Relaxed crystal structures

BiTeSe3 (P1), relaxed in r2SCAN+rVV10:
{"group": "P1", "cell": {"a": 7.99, "b": 4.292, "c": 9.679, "alpha": 75.78, "beta": 91.23, "gamma": 97}, "sites": [["Bi", "1a", 0.2367, 0.25, 0.488], ["Bi", "1a", 0.8154, 0.544, 0.5992], ["Te", "1a", 0.3732, 0.2331, 0.8982], ["Te", "1a", 0.6489, 0.6364, 0.1936], ["Se", "1a", 0.6284, 0.1531, 0.4174], ["Se", "1a", 0.4152, 0.6639, 0.6555], ["Se", "1a", 0.6745, 0.3105, 0.9627], ["Se", "1a", 0.3428, 0.6253, 0.1696], ["Se", "1a", 1.0076, 0.0491, 0.7232], ["Se", "1a", 0.0295, 0.7447, 0.3697]]}
